Relaxed crystal structures

Sr2NbMoO6 (C2/m), relaxed in r2SCAN+U:
{"group": "C2/m", "cell": {"a": 9.859, "b": 5.691, "c": 5.743, "beta": 125.45}, "sites": [["Sr", "4i", 0.25, 0, 0.7558], ["Nb", "2a", 0, 0, 0], ["Mo", "2d", 0, 0.5, 0.5], ["O", "4i", 0.2423, 0, 0.3086], ["O", "8j", 0.0355, 0.2443, 0.7936]]}
